Relaxed point defects in ZrSm5N6 (P63/mmc)

Each is one defect in a periodic cell, named by the atoms that it adds and removes. Nearby atoms may have rearranged, and its site needn't be the most stable one. Unless it was free, the lattice is the bulk crystal's, which may come from another functional.

O in place of one N atom (N83OSm70Zr14, net moment 6.2 μB), relaxed in r2SCAN:
168
Lattice="-8.7287 -3.0237 0 6.9829 -6.0474 0 0 0 34.8548" pbc="T T T"
Sm 3.498 -6.049 -0.001
Sm -5.239 -3.017 -0.001
Sm -1.75 -3.029 -0.001
Sm 1.746 -3.024 -0.001
O -1.746 -7.055 1.481
N 1.727 -7.062 1.479
N -0.005 -4.051 1.478
N -6.998 -4.018 1.478
N -3.476 -4.045 1.479
N 3.511 -4.026 1.478
N -1.742 -0.988 1.479
Sm 0.022 -8.074 2.982
Sm 5.217 -5.053 2.982
Sm -5.235 -5.046 2.958
Sm -1.747 -5.015 2.982
Sm 1.739 -5.038 2.958
Sm -3.491 -2.016 2.957
Sm 0.005 -2.011 2.958
N -1.748 -9.066 4.414
N -0.004 -6.052 4.414
N -3.486 -6.048 4.414
N 3.513 -6.041 4.41
N -5.254 -3.008 4.41
N -1.751 -3.046 4.41
N 1.746 -3.024 4.426
Sm -1.746 -7.055 5.909
Sm 1.747 -7.053 5.91
Sm -6.984 -4.034 5.91
Sm -3.494 -4.031 5.91
Sm 0.002 -4.031 5.91
Sm 3.49 -4.03 5.91
Sm -1.745 -1.01 5.91
N 0.003 -8.061 7.373
N -5.237 -5.039 7.371
N -1.749 -5.038 7.373
N 1.746 -5.04 7.371
N 5.238 -5.043 7.373
N -3.491 -2.016 7.369
N -0.001 -2.016 7.371
Zr -3.492 -6.048 8.711
Zr 0 -6.047 8.711
Zr 3.493 -6.046 8.711
Zr -5.239 -3.023 8.711
Zr -1.745 -3.025 8.711
Zr 1.746 -3.024 8.712
Zr 0.001 0 8.711
N 0.001 -8.063 10.038
N -5.237 -5.039 10.037
N -1.746 -5.039 10.038
N 1.746 -5.04 10.037
N 5.237 -5.04 10.038
N -3.491 -2.016 10.035
N 0 -2.016 10.037
Sm -1.746 -7.055 11.525
Sm 1.746 -7.055 11.524
Sm -6.983 -4.032 11.525
Sm -3.492 -4.032 11.524
Sm 0 -4.032 11.525
Sm 3.491 -4.032 11.525
Sm -1.746 -1.008 11.524
N -3.492 -6.047 12.986
N 0 -6.047 12.986
N 3.491 -6.047 12.987
N -5.237 -3.024 12.987
N -1.746 -3.024 12.987
N 1.746 -3.024 12.986
N 0 0 12.986
Sm 0 -8.063 14.472
Sm -5.237 -5.039 14.472
Sm -1.746 -5.039 14.472
Sm 1.746 -5.04 14.472
Sm 5.237 -5.04 14.472
Sm -3.491 -2.016 14.472
Sm 0 -2.016 14.472
N -1.746 -7.055 15.946
N 1.746 -7.055 15.946
N -6.983 -4.032 15.946
N -3.492 -4.032 15.946
N 0 -4.032 15.946
N 3.491 -4.032 15.946
N -1.746 -1.008 15.946
Sm -3.491 -6.047 17.426
Sm 0 -6.047 17.426
Sm 3.491 -6.047 17.426
Sm -5.237 -3.024 17.426
Sm -1.746 -3.024 17.426
Sm 1.746 -3.024 17.426
Sm 0 0 17.426
N 0 -8.063 18.907
N -5.237 -5.039 18.907
N -1.746 -5.04 18.907
N 1.746 -5.039 18.907
N 5.237 -5.039 18.907
N -3.491 -2.016 18.907
N 0 -2.016 18.907
Sm -1.746 -7.055 20.381
Sm 1.746 -7.055 20.381
Sm -6.983 -4.032 20.381
Sm -3.491 -4.032 20.381
Sm 0 -4.032 20.381
Sm 3.491 -4.032 20.381
Sm -1.746 -1.008 20.381
N -3.491 -6.047 21.867
N 0 -6.047 21.867
N 3.491 -6.047 21.867
N -5.237 -3.024 21.867
N -1.746 -3.024 21.867
N 1.746 -3.024 21.867
N 0 0 21.867
Sm 0 -8.063 23.328
Sm -5.237 -5.039 23.328
Sm -1.746 -5.039 23.328
Sm 1.746 -5.04 23.328
Sm 5.237 -5.04 23.328
Sm -3.491 -2.016 23.329
Sm 0 -2.016 23.328
N -1.746 -7.055 24.816
N 1.746 -7.055 24.816
N -6.983 -4.032 24.816
N -3.492 -4.031 24.816
N 0 -4.031 24.816
N 3.491 -4.032 24.816
N -1.746 -1.008 24.816
Zr -3.491 -6.048 26.144
Zr 0 -6.047 26.144
Zr 3.492 -6.047 26.144
Zr -5.238 -3.024 26.144
Zr -1.745 -3.024 26.144
Zr 1.746 -3.024 26.144
Zr 0 0 26.144
N -1.746 -7.055 27.48
N 1.747 -7.055 27.48
N -6.983 -4.032 27.48
N -3.492 -4.031 27.48
N 0 -4.032 27.48
N 3.491 -4.032 27.48
N -1.746 -1.009 27.48
Sm 0 -8.063 28.949
Sm -5.237 -5.04 28.948
Sm -1.746 -5.04 28.949
Sm 1.745 -5.04 28.948
Sm 5.238 -5.04 28.949
Sm -3.491 -2.016 28.946
Sm 0 -2.015 28.948
N -3.495 -6.05 30.434
N -0.001 -6.043 30.434
N 3.492 -6.046 30.437
N -8.725 -3.025 30.434
N -5.238 -3.024 30.437
N -1.745 -3.024 30.437
N 1.746 -3.024 30.441
Sm -1.746 -7.055 31.891
Sm 1.748 -7.057 31.89
Sm -6.981 -4.032 31.889
Sm -3.491 -4.029 31.89
Sm -0.001 -4.03 31.889
Sm 3.49 -4.033 31.889
Sm -1.748 -1.009 31.89
N -0.006 -8.062 33.399
N -5.219 -5.057 33.403
N -1.743 -5.045 33.399
N 1.721 -5.046 33.403
N 5.241 -5.035 33.399
N -3.491 -2.016 33.384
N 0.006 -1.991 33.403
Sm -3.513 -6.036 34.829
Sm 0.021 -6.034 34.829
Sm 0.001 -0.025 34.829
